Relaxed structures: Pm-3m MgPd(111) on P-3m1 NiTe2(0001)

3 cells of MgPd(111) on 4 of NiTe2(0001), with [11-2] along [11-20]; the film is strained by +0.0% and +0.0% in the plane and +0.2% along its normal. The learned potential PET-MAD placed the film on the substrate, for up to three pairs of terminations. DFT then relaxed up to 6 Å on each side of the interface, with the rest of the substrate held and the rest of the film rigid, and the same atoms of each slab alone.

The interface (21 Mg, 12 Ni, 21 Pd and 24 Te atoms), relaxed in r2SCAN+rVV10:
78
Lattice="7.6981 0 0 -3.849 6.6667 0 0 0 40.32" pbc="T T F"
Te 1.924 1.106 6.631
Te 5.773 1.106 6.631
Te 0 4.439 6.631
Te 3.849 4.439 6.631
Ni 1.925 3.326 7.957
Ni 5.774 3.326 7.957
Ni 0.001 6.659 7.957
Ni 3.85 6.659 7.957
Te -0.001 2.217 9.236
Te 3.848 2.217 9.236
Te -1.926 5.55 9.236
Te 1.923 5.55 9.236
Te 1.924 1.111 11.97
Te 5.774 1.111 11.97
Te 0 4.444 11.97
Te 3.849 4.444 11.97
Ni 0 0 13.272
Ni 3.849 0 13.272
Ni -1.925 3.333 13.272
Ni 1.925 3.333 13.272
Te 0 2.222 14.575
Te 3.849 2.222 14.575
Te -1.925 5.556 14.575
Te 1.924 5.556 14.575
Te 1.925 1.118 17.038
Te 5.761 1.051 17.342
Te 0.065 4.474 17.34
Te 3.802 4.498 17.341
Ni 0.097 0.076 18.502
Ni 3.741 0.054 18.496
Ni 1.943 3.224 18.498
Ni -1.923 3.341 18.553
Te -0.007 2.219 19.849
Te 3.847 2.241 19.852
Te -1.908 5.56 19.855
Te 1.933 5.554 20.951
Pd 7.021 1.03 22.132
Pd 3.162 3.411 22.137
Pd -0.542 5.57 22.133
Mg 4.472 1.192 22.791
Mg 0.592 3.276 22.791
Mg -3.124 5.543 22.79
Pd 1.93 1.115 23.796
Pd -1.921 3.338 23.845
Pd 1.929 5.56 23.752
Mg -0.634 1.111 24.727
Mg 3.204 3.338 24.728
Mg -0.634 5.565 24.727
Pd 4.497 1.116 25.591
Pd 0.646 3.343 25.589
Pd -3.207 5.56 25.59
Mg 1.927 1.119 26.497
Mg -1.919 3.34 26.51
Mg 1.928 5.564 26.491
Pd -0.638 1.119 27.418
Pd 3.211 3.342 27.418
Pd -0.638 5.564 27.418
Mg 4.494 1.119 28.327
Mg 0.645 3.342 28.327
Mg -3.204 5.564 28.327
Pd 1.929 1.12 29.221
Pd -1.92 3.342 29.221
Pd 1.929 5.565 29.221
Mg -0.637 1.121 30.095
Mg 3.212 3.343 30.095
Mg -0.637 5.565 30.095
Pd 4.496 1.122 31.023
Pd 0.647 3.344 31.023
Pd -3.202 5.566 31.023
Mg 1.931 1.125 31.973
Mg -1.918 3.347 31.973
Mg 1.931 5.569 31.973
Pd -0.635 1.125 32.713
Pd 3.214 3.348 32.713
Pd -0.635 5.57 32.713
Mg 4.498 1.126 33.748
Mg 0.649 3.348 33.748
Mg -3.2 5.571 33.748

The strained slab of Pm-3m MgPd(111) alone (21 Mg and 21 Pd atoms), relaxed in r2SCAN+rVV10:
42
Lattice="7.6981 0 0 -3.849 6.6667 0 0 0 25.6" pbc="T T F"
Pd 7.056 1.104 7.042
Pd 3.207 3.326 7.042
Pd -0.642 5.549 7.042
Mg 4.491 1.106 7.619
Mg 0.642 3.328 7.619
Mg 4.491 5.55 7.619
Pd 1.927 1.107 8.563
Pd -1.922 3.329 8.563
Pd 1.927 5.551 8.563
Mg -0.639 1.107 9.535
Mg 3.21 3.33 9.535
Mg -0.639 5.552 9.535
Pd 4.495 1.109 10.427
Pd 0.646 3.332 10.427
Pd -3.203 5.554 10.427
Mg 1.93 1.11 11.29
Mg -1.919 3.333 11.29
Mg 1.93 5.555 11.29
Pd -0.635 1.111 12.222
Pd 3.214 3.334 12.222
Pd -0.635 5.556 12.222
Mg 4.497 1.111 13.13
Mg 0.648 3.334 13.13
Mg -3.201 5.556 13.13
Pd 1.932 1.112 14.024
Pd -1.917 3.334 14.024
Pd 1.932 5.557 14.024
Mg -0.634 1.113 14.898
Mg 3.215 3.335 14.898
Mg -0.634 5.557 14.898
Pd 4.499 1.114 15.826
Pd 0.65 3.336 15.826
Pd -3.199 5.559 15.826
Mg 1.934 1.117 16.777
Mg -1.915 3.339 16.777
Mg 1.934 5.561 16.777
Pd -0.632 1.117 17.517
Pd 3.217 3.34 17.517
Pd -0.632 5.562 17.517
Mg 4.501 1.118 18.552
Mg 0.651 3.34 18.552
Mg -3.198 5.563 18.552

The interface (21 Mg, 12 Ni, 21 Pd and 24 Te atoms), relaxed in r2SCAN+rVV10:
78
Lattice="7.6981 0 0 -3.849 6.6667 0 0 0 40.32" pbc="T T F"
Te 1.924 1.106 6.731
Te 5.773 1.106 6.731
Te 0 4.439 6.731
Te 3.849 4.439 6.731
Ni 1.925 3.326 8.058
Ni 5.774 3.326 8.058
Ni 0.001 6.659 8.058
Ni 3.85 6.659 8.058
Te -0.001 2.217 9.337
Te 3.848 2.217 9.337
Te -1.926 5.55 9.337
Te 1.923 5.55 9.337
Te 1.924 1.111 12.071
Te 5.774 1.111 12.071
Te 0 4.444 12.071
Te 3.849 4.444 12.071
Ni 0 0 13.373
Ni 3.849 0 13.373
Ni -1.925 3.333 13.373
Ni 1.925 3.333 13.373
Te 0 2.222 14.675
Te 3.849 2.222 14.675
Te -1.925 5.556 14.675
Te 1.924 5.556 14.675
Te 1.983 1.046 17.34
Te 5.651 1.209 17.256
Te 0.048 4.403 17.297
Te 3.987 4.419 17.384
Ni -0.004 0.023 18.427
Ni 1.96 3.329 18.613
Ni -1.855 3.277 18.724
Ni 0.03 6.621 18.661
Te 2.051 5.628 19.721
Te 0.067 2.048 19.905
Te 3.611 2.168 20.282
Te -1.532 5.282 20.374
Mg 5.768 2.689 22.02
Mg 1.567 0.656 22.08
Mg 1.68 4.789 22.243
Pd 3.098 2.663 23.026
Pd -0.864 4.927 23.038
Pd 6.819 0.47 23.206
Mg 4.268 0.457 23.907
Mg 4.295 4.914 23.9
Mg 0.454 2.704 23.985
Pd 1.718 0.468 24.808
Pd 5.572 2.698 24.793
Pd 1.724 4.922 24.853
Mg 3.011 2.693 25.729
Mg -0.853 4.92 25.741
Mg 6.857 0.488 25.788
Pd 4.287 0.483 26.66
Pd 0.443 2.71 26.688
Pd 4.282 4.921 26.658
Mg 1.72 0.488 27.565
Mg 5.569 2.71 27.565
Mg 1.72 4.932 27.565
Pd 6.852 0.488 28.473
Pd 3.003 2.71 28.473
Pd -0.846 4.932 28.473
Mg 4.286 0.488 29.386
Mg 0.437 2.711 29.386
Mg 4.286 4.933 29.386
Pd 1.72 0.49 30.25
Pd 5.569 2.712 30.25
Pd 1.72 4.934 30.25
Mg 6.853 0.49 31.138
Mg 3.004 2.713 31.138
Mg -0.845 4.935 31.138
Pd 4.289 0.493 32.123
Pd 0.44 2.715 32.123
Pd 4.289 4.937 32.123
Mg 1.723 0.494 33.018
Mg 5.572 2.716 33.018
Mg 1.723 4.938 33.018
Pd 6.855 0.493 33.642
Pd 3.006 2.716 33.642
Pd -0.843 4.938 33.642

The strained slab of Pm-3m MgPd(111) alone (21 Mg and 21 Pd atoms), relaxed in r2SCAN+rVV10:
42
Lattice="7.6981 0 0 -3.849 6.6667 0 0 0 25.6" pbc="T T F"
Mg 1.725 0.446 7.066
Mg 5.571 2.669 7.066
Mg 1.722 4.892 7.066
Pd 6.856 0.448 8.049
Pd 3.007 2.67 8.049
Pd -0.842 4.893 8.049
Mg 4.293 0.45 8.795
Mg 0.443 2.673 8.793
Mg 4.292 4.895 8.794
Pd 1.728 0.453 9.765
Pd 5.577 2.675 9.765
Pd 1.728 4.896 9.765
Mg 6.86 0.453 10.678
Mg 3.011 2.675 10.678
Mg -0.838 4.897 10.678
Pd 4.295 0.452 11.555
Pd 0.446 2.674 11.555
Pd 4.295 4.897 11.555
Mg 1.731 0.456 12.472
Mg 5.58 2.678 12.472
Mg 1.731 4.901 12.472
Pd 6.863 0.456 13.381
Pd 3.014 2.678 13.381
Pd -0.835 4.901 13.381
Mg 4.297 0.457 14.293
Mg 0.448 2.679 14.293
Mg 4.297 4.901 14.293
Pd 1.731 0.458 15.158
Pd 5.58 2.68 15.158
Pd 1.731 4.903 15.158
Mg 6.864 0.459 16.045
Mg 3.015 2.681 16.045
Mg -0.834 4.903 16.045
Pd 4.3 0.461 17.031
Pd 0.451 2.683 17.031
Pd 4.3 4.905 17.031
Mg 1.734 0.462 17.925
Mg 5.583 2.684 17.925
Mg 1.734 4.907 17.925
Pd 6.866 0.462 18.55
Pd 3.017 2.684 18.55
Pd -0.832 4.906 18.55
